Relaxed structures from a DFT study of N on O's site in a stack of orthorhombic Hf0.5Zr0.5O2 between W(001) electrodes

They can include metastable forms and reference structures, such as a clean host or a free molecule. Learned potentials proposed many of the starting structures, and made any amorphous part.

A periodic cell (Hf30NO119W78Zr30), relaxed in r2SCAN:
258
Lattice="11.3919 0 0 0.3881 11.6729 0 0.2704 -0.4301 26.0584" pbc="T T T"
W 8.286 4.174 0.043
W 10.174 6.887 0.03
W 9.467 11.389 0.043
W 10.853 2.344 0.07
W 3.95 3.244 0.085
W 11.26 0.134 1.445
W 8.667 1.948 1.417
W 10.547 4.649 1.404
W 7.968 6.451 1.447
W 9.797 9.111 1.433
W 2.793 9.989 1.431
W 7.231 10.905 1.425
W 4.224 1.052 1.549
W 1.698 2.846 1.46
W 6.133 3.739 1.459
W 3.582 5.496 1.503
W 0.979 7.352 1.452
W 5.418 8.266 1.506
W 6.471 1.485 3.046
W 1.329 5.073 3.047
W 2.065 0.583 3.097
W 10.882 2.391 3.071
W 3.9 3.291 3.117
W 8.324 4.192 3.065
W 5.768 5.987 3.064
W 10.156 6.88 3.08
W 3.194 7.757 3.065
W 7.6 8.668 3.088
W 0.62 9.558 3.094
W 5.014 10.453 3.06
W 9.445 11.342 3.073
W 7.227 10.915 4.543
W 11.277 0.148 4.587
W 4.267 1.034 4.61
W 8.688 1.922 4.567
W 1.723 2.839 4.611
W 6.101 3.726 4.612
W 10.515 4.636 4.556
W 3.534 5.527 4.631
W 7.957 6.458 4.62
W 0.971 7.322 4.61
W 9.816 9.107 4.631
W 2.827 10.011 4.593
W 5.395 8.193 4.662
W 8.309 4.19 6.095
W 6.496 1.528 6.194
W 10.882 2.411 6.177
W 3.902 3.323 6.246
W 1.261 5.031 6.184
W 5.736 5.888 6.177
W 3.155 7.765 6.213
W 0.677 9.593 6.231
W 5.01 10.419 6.194
W 9.459 11.304 6.151
W 2.076 0.578 6.273
W 10.138 6.851 6.258
W 7.617 8.721 6.269
W 7.229 11.013 7.485
W 4.327 1.076 7.581
W 11.15 0.135 7.651
W 8.806 1.833 7.703
W 1.713 2.863 7.655
W 10.388 4.631 7.653
W 0.93 7.292 7.682
W 2.919 9.96 7.702
W 3.343 5.59 7.757
W 7.827 6.579 7.816
W 5.394 7.788 7.836
W 10.117 9.091 7.879
W 7.571 3.907 8.627
O 9.865 0.912 9.274
O 1.837 6.147 9.283
O 4.391 6.735 9.286
O 7.152 11.067 9.387
O 4.408 0.967 9.575
O 0.856 2.441 9.585
Hf 2.351 0.756 9.749
N 6.039 3.479 9.66
O 10.868 4.712 9.719
O 3.167 10.337 9.66
O 9.671 9.729 9.767
Hf 7.718 9.179 9.939
Hf 6.37 1.352 10.179
Hf 9.047 5.855 10.226
Hf 9.919 2.865 10.253
Hf 1.67 4.253 10.305
Hf 4.269 8.786 10.377
Hf 5.615 5.339 10.458
Hf 0.899 7.5 10.568
Hf 11.009 11.15 10.564
O 3.554 4.668 11.229
O 6.057 9.253 11.25
O 1.122 -0.05 11.368
O 2.605 2.156 11.391
O 10.509 6.918 11.438
O 11.786 9.287 11.411
O 7.963 2.272 11.454
O 7.089 -0.171 11.635
O 7.403 5.966 11.629
O 2.642 8.141 11.557
O 9.438 4.373 11.731
O 4.921 7.016 11.683
O 10.386 1.366 11.772
O 1.397 5.933 11.883
O 8.317 8.46 11.861
O 0.526 3.601 11.996
O 5.244 1.427 12.055
O 3.952 10.423 12.084
O 5.745 4.24 12.309
O 9.978 10.709 12.312
Zr 4.107 2.978 12.633
Zr 0.929 1.708 12.662
Zr 2.086 9.987 12.709
Zr 5.783 11.077 12.732
Zr 8.517 0.704 12.795
Zr 7.687 3.996 12.818
Zr 3.302 6.31 12.751
Zr 6.589 7.652 12.754
Zr 10.122 8.713 12.768
Zr 11.001 5.249 12.878
O 1.059 -0.036 13.943
O 5.948 9.307 13.948
O 2.612 2.119 13.969
O 3.412 4.629 13.964
O 10.405 6.992 14.007
O 0.563 9.121 14.012
O 7.085 -0.184 14.127
O 7.947 2.348 14.076
O 5.024 6.777 14.118
O 9.477 4.507 14.15
O 2.561 7.333 14.42
O 11.547 2.644 14.497
O 7.737 7.598 14.504
O 4.633 0.269 14.566
O 9.759 0.639 14.603
O 5.235 2.936 14.618
O 7.069 4.995 14.618
O 0.8 5.282 14.613
O 9.506 9.568 14.63
O 3.189 9.908 14.592
Hf 11.197 10.712 15.246
Hf 2.737 0.246 15.283
Hf 6.304 1.384 15.345
Hf 9.686 2.612 15.345
Hf 1.876 3.655 15.284
Hf 5.145 4.921 15.297
Hf 0.688 7.309 15.311
Hf 4.274 8.355 15.321
Hf 7.588 9.638 15.307
Hf 8.745 6.051 15.365
O 0.929 -0.231 16.532
O 2.488 1.931 16.528
O 3.375 4.446 16.538
O 10.32 6.774 16.507
O 5.803 9.11 16.53
O 7.85 2.116 16.602
O 9.378 4.284 16.623
O 4.917 6.609 16.646
O 11.842 8.957 16.628
O 7.32 11.269 16.596
O 0.726 3.67 17.046
O 8.23 8.654 17.048
O 10.067 10.709 16.994
O 5.189 1.363 17.104
O 10.312 1.687 17.084
O 5.821 4.026 17.121
O 1.351 6.359 17.094
O 3.131 8.358 17.058
O 3.735 11.004 17.089
O 7.654 6.039 17.164
Zr 8.62 0.539 17.824
Zr 0.816 1.606 17.841
Zr 11.009 5.2 17.781
Zr 10.091 8.715 17.826
Zr 5.62 11.021 17.844
Zr 4.106 2.909 17.864
Zr 7.694 3.985 17.894
Zr 3.211 6.356 17.891
Zr 6.522 7.581 17.871
Zr 2.041 9.899 17.882
O 10.413 6.986 18.983
O 7.047 -0.147 19.1
O 1.157 -0.038 19.12
O 2.574 2.193 19.097
O 3.529 4.67 19.107
O 5.939 9.353 19.114
O 7.984 2.325 19.191
O 9.535 4.466 19.156
O 5.081 6.873 19.272
O 0.567 9.172 19.346
O 9.789 0.612 19.514
O 9.457 9.793 19.454
O 4.661 0.326 19.621
O 11.521 2.613 19.576
O 0.848 5.267 19.561
O 7.828 7.683 19.587
O 3.34 9.849 19.606
O 5.274 2.917 19.687
O 7.07 4.966 19.703
O 2.648 7.313 19.676
Hf 0.667 7.232 20.244
Hf 7.601 9.689 20.248
Hf 8.837 6.099 20.322
Hf 2.821 0.07 20.435
Hf 6.436 1.354 20.423
Hf 9.658 2.571 20.412
Hf 1.792 3.643 20.352
Hf 5.139 5.011 20.375
Hf 4.342 8.374 20.611
Hf 11.127 10.763 20.556
O 10.409 6.706 21.445
O 2.534 1.83 21.64
O 7.561 11.197 21.607
O 9.464 4.322 21.745
O 3.278 4.443 21.655
O 6.183 8.938 21.721
O 1.474 11.212 21.689
O 7.939 2.208 21.779
O 10.297 1.027 21.875
O 4.857 6.523 21.892
O 10.44 9.553 21.924
O 0.566 3.423 22.032
O 5.78 3.901 22.029
O 7.686 6.268 22.037
O 1.315 6.458 22.009
O 5.261 1.195 22.116
O 4.104 10.791 22.091
O 3.116 8.287 22.275
Zr 4.154 2.786 22.554
Zr 0.781 1.347 22.75
Zr 7.604 4.3 22.717
Zr 11.178 5.31 22.776
Zr 3.055 6.293 23.033
Zr 6.023 10.96 22.972
Zr 6.413 7.411 23.331
Zr 8.872 1.207 23.495
Zr 2.85 9.888 23.605
Zr 10.204 8.908 23.896
O 6.944 0.636 24.036
O 1.515 5.036 23.995
O 8.047 8.458 23.977
O 0.931 9.205 24.018
O 1.935 0.295 24.1
O 6.58 5.418 24.13
O 10.359 6.624 24.104
O 5.189 9.37 24.111
O 9.755 10.977 24.095
O 10.84 1.871 24.204
O 8.485 3.236 24.203
O 3.8 3.311 24.346
W 6.437 0.775 25.917
W 1.76 4.985 25.902
W 5.157 10.179 25.927
W 2.435 0.07 26.032
W 5.986 5.795 25.95
W 3.624 7.089 25.985
W 7.825 8.227 26.026
W 0.92 9.163 26.034

A periodic cell (Hf30NO119W78Zr30), relaxed in r2SCAN:
258
Lattice="11.3919 0 0 0.3881 11.6729 0 0.2704 -0.4301 26.0584" pbc="T T T"
W 10.175 6.927 0.045
W 10.855 2.392 0.088
W 4.004 3.276 0.061
W 8.301 4.201 0.067
W 9.467 11.421 0.066
W 8.672 1.987 1.442
W 10.545 4.682 1.433
W 2.796 10.018 1.435
W 7.235 10.945 1.44
W 11.259 0.172 1.466
W 1.706 2.881 1.458
W 6.146 3.774 1.471
W 3.593 5.529 1.509
W 7.977 6.481 1.462
W 0.977 7.377 1.466
W 5.424 8.296 1.509
W 9.798 9.146 1.452
W 4.221 1.075 1.562
W 2.064 0.624 3.106
W 6.483 1.528 3.066
W 10.889 2.431 3.102
W 3.91 3.323 3.09
W 8.335 4.232 3.127
W 1.337 5.103 3.058
W 5.779 6.028 3.088
W 10.163 6.92 3.114
W 3.194 7.8 3.062
W 7.607 8.708 3.103
W 0.622 9.6 3.111
W 5.016 10.485 3.063
W 9.449 11.39 3.103
W 11.274 0.184 4.62
W 4.28 1.063 4.614
W 8.69 1.989 4.605
W 1.703 2.867 4.609
W 6.143 3.779 4.622
W 10.507 4.678 4.607
W 3.546 5.58 4.631
W 0.975 7.357 4.624
W 2.824 10.053 4.596
W 7.24 10.951 4.564
W 7.965 6.477 4.656
W 5.398 8.247 4.654
W 9.824 9.153 4.657
W 3.912 3.346 6.07
W 6.511 1.572 6.221
W 10.885 2.443 6.237
W 1.312 5.063 6.196
W 5.742 5.948 6.236
W 3.167 7.8 6.204
W 5.011 10.482 6.195
W 9.452 11.378 6.212
W 2.083 0.61 6.287
W 8.304 4.228 6.317
W 10.154 6.894 6.295
W 7.614 8.748 6.274
W 0.674 9.631 6.257
W 7.178 11.014 7.502
W 4.347 1.206 7.644
W 11.181 0.193 7.689
W 8.807 1.978 7.716
W 1.805 2.901 7.691
W 10.483 4.662 7.682
W 0.974 7.331 7.679
W 2.949 9.996 7.704
W 3.458 5.555 7.85
W 7.859 6.668 7.823
W 5.334 7.958 7.808
W 5.908 3.787 7.866
W 10.089 9.14 7.884
N 3.911 3.325 8.2
O 9.885 0.989 9.321
O 1.924 6.207 9.272
O 4.412 6.856 9.297
O 7.092 11.013 9.415
O 1.003 2.473 9.636
O 4.403 0.928 9.676
O 10.997 4.791 9.717
O 3.126 10.293 9.685
Hf 2.378 0.666 9.807
O 9.643 9.729 9.789
Hf 7.704 9.121 9.945
Hf 9.1 5.85 10.136
Hf 6.367 1.201 10.21
Hf 10.351 2.804 10.263
Hf 1.736 4.358 10.302
Hf 5.663 5.422 10.289
Hf 4.272 8.778 10.398
Hf 0.878 7.501 10.548
Hf 11.006 11.115 10.529
O 3.547 4.656 11.223
O 6.055 9.184 11.284
O 1.114 -0.097 11.393
O 7.867 2.165 11.414
O 10.458 6.885 11.372
O 11.776 9.254 11.414
O 2.637 2.048 11.481
O 9.387 4.242 11.523
O 7.429 5.896 11.534
O 2.639 8.109 11.566
O 4.95 6.937 11.673
O 7.485 11.381 11.652
O 10.42 1.352 11.794
O 0.491 3.553 11.892
O 5.801 4.026 11.924
O 1.379 5.912 11.857
O 8.311 8.416 11.878
O 5.26 1.333 12.091
O 3.949 10.39 12.085
O 9.995 10.692 12.311
Zr 4.142 2.93 12.615
Zr 0.966 1.657 12.714
Zr 7.668 3.904 12.676
Zr 3.307 6.293 12.745
Zr 2.086 9.944 12.722
Zr 8.505 0.663 12.779
Zr 10.979 5.198 12.83
Zr 6.602 7.579 12.763
Zr 10.105 8.701 12.763
Zr 5.782 11.01 12.757
O 3.472 4.603 13.932
O 10.414 6.946 13.948
O 1.076 -0.065 13.963
O 2.627 2.109 14.016
O 7.966 2.323 14.042
O 9.469 4.462 14.038
O 0.56 9.095 14.015
O 5.957 9.254 13.964
O 7.094 -0.208 14.136
O 5.011 6.764 14.116
O 7.033 5.007 14.435
O 2.556 7.31 14.41
O 11.549 2.636 14.459
O 5.295 2.929 14.522
O 0.813 5.244 14.526
O 7.755 7.576 14.506
O 4.639 0.233 14.586
O 9.771 0.606 14.586
O 9.509 9.537 14.626
O 3.195 9.881 14.593
Hf 2.749 0.219 15.312
Hf 6.31 1.363 15.33
Hf 9.685 2.569 15.312
Hf 1.882 3.641 15.289
Hf 5.165 4.905 15.289
Hf 8.736 5.992 15.3
Hf 0.677 7.28 15.284
Hf 4.274 8.333 15.327
Hf 7.592 9.61 15.317
Hf 11.202 10.683 15.253
O 0.93 -0.269 16.542
O 2.472 1.904 16.549
O 3.389 4.404 16.518
O 10.306 6.729 16.454
O 5.806 9.076 16.538
O 7.857 2.081 16.585
O 9.362 4.255 16.561
O 4.906 6.578 16.645
O 11.836 8.916 16.629
O 7.319 11.244 16.601
O 0.708 3.651 17.013
O 1.355 6.314 17.038
O 10.063 10.687 16.985
O 5.178 1.349 17.074
O 10.316 1.659 17.059
O 5.84 3.978 17.062
O 7.622 6.004 17.076
O 3.127 8.339 17.058
O 8.229 8.63 17.051
O 3.74 10.973 17.099
Zr 8.624 0.517 17.827
Zr 11 5.183 17.75
Zr 10.083 8.7 17.826
Zr 5.626 11.006 17.85
Zr 0.807 1.585 17.852
Zr 4.109 2.884 17.873
Zr 7.697 3.96 17.874
Zr 3.199 6.343 17.885
Zr 6.529 7.549 17.87
Zr 2.041 9.874 17.901
O 10.422 6.966 18.954
O 7.046 -0.149 19.104
O 1.177 -0.048 19.119
O 2.571 2.199 19.109
O 9.528 4.461 19.121
O 3.55 4.665 19.091
O 5.949 9.343 19.115
O 7.994 2.315 19.185
O 5.08 6.873 19.274
O 0.56 9.163 19.36
O 9.45 9.791 19.439
O 9.803 0.603 19.509
O 0.862 5.257 19.516
O 4.656 0.331 19.612
O 11.515 2.614 19.567
O 7.062 4.978 19.645
O 7.841 7.668 19.57
O 3.344 9.841 19.62
O 5.298 2.914 19.658
O 2.642 7.311 19.653
Hf 0.669 7.211 20.229
Hf 8.839 6.081 20.317
Hf 7.601 9.679 20.253
Hf 6.439 1.351 20.43
Hf 9.659 2.559 20.418
Hf 1.786 3.643 20.359
Hf 5.144 5.01 20.37
Hf 2.824 0.064 20.452
Hf 4.347 8.366 20.623
Hf 11.116 10.75 20.576
O 10.412 6.703 21.429
O 3.288 4.429 21.641
O 7.545 11.195 21.6
O 2.537 1.828 21.66
O 9.454 4.326 21.726
O 6.178 8.926 21.721
O 1.461 11.219 21.684
O 7.94 2.207 21.784
O 10.293 1.038 21.882
O 4.851 6.515 21.893
O 10.397 9.566 21.935
O 0.557 3.426 22.026
O 5.789 3.888 22.014
O 7.672 6.257 22.019
O 1.325 6.419 21.981
O 5.253 1.2 22.114
O 4.099 10.784 22.104
O 3.106 8.277 22.279
Zr 4.155 2.796 22.58
Zr 7.601 4.302 22.731
Zr 0.78 1.343 22.76
Zr 11.174 5.319 22.782
Zr 3.055 6.285 23.046
Zr 6.02 10.974 22.98
Zr 6.413 7.413 23.342
Zr 8.883 1.227 23.516
Zr 2.858 9.865 23.638
Zr 10.19 8.928 23.938
O 6.952 0.654 24.035
O 1.502 5.048 24.003
O 8.043 8.464 23.98
O 0.926 9.213 24.032
O 1.928 0.28 24.103
O 6.581 5.428 24.137
O 10.364 6.635 24.108
O 5.198 9.386 24.126
O 9.77 11.006 24.113
O 10.854 1.889 24.217
O 8.505 3.261 24.215
O 3.825 3.432 24.348
W 6.416 0.823 25.905
W 1.767 5.006 25.912
W 5.168 10.224 25.931
W 2.42 0.095 26.039
W 5.986 5.821 25.965
W 3.618 7.116 25.982
W 7.829 8.262 26.039
W 0.917 9.184 26.048
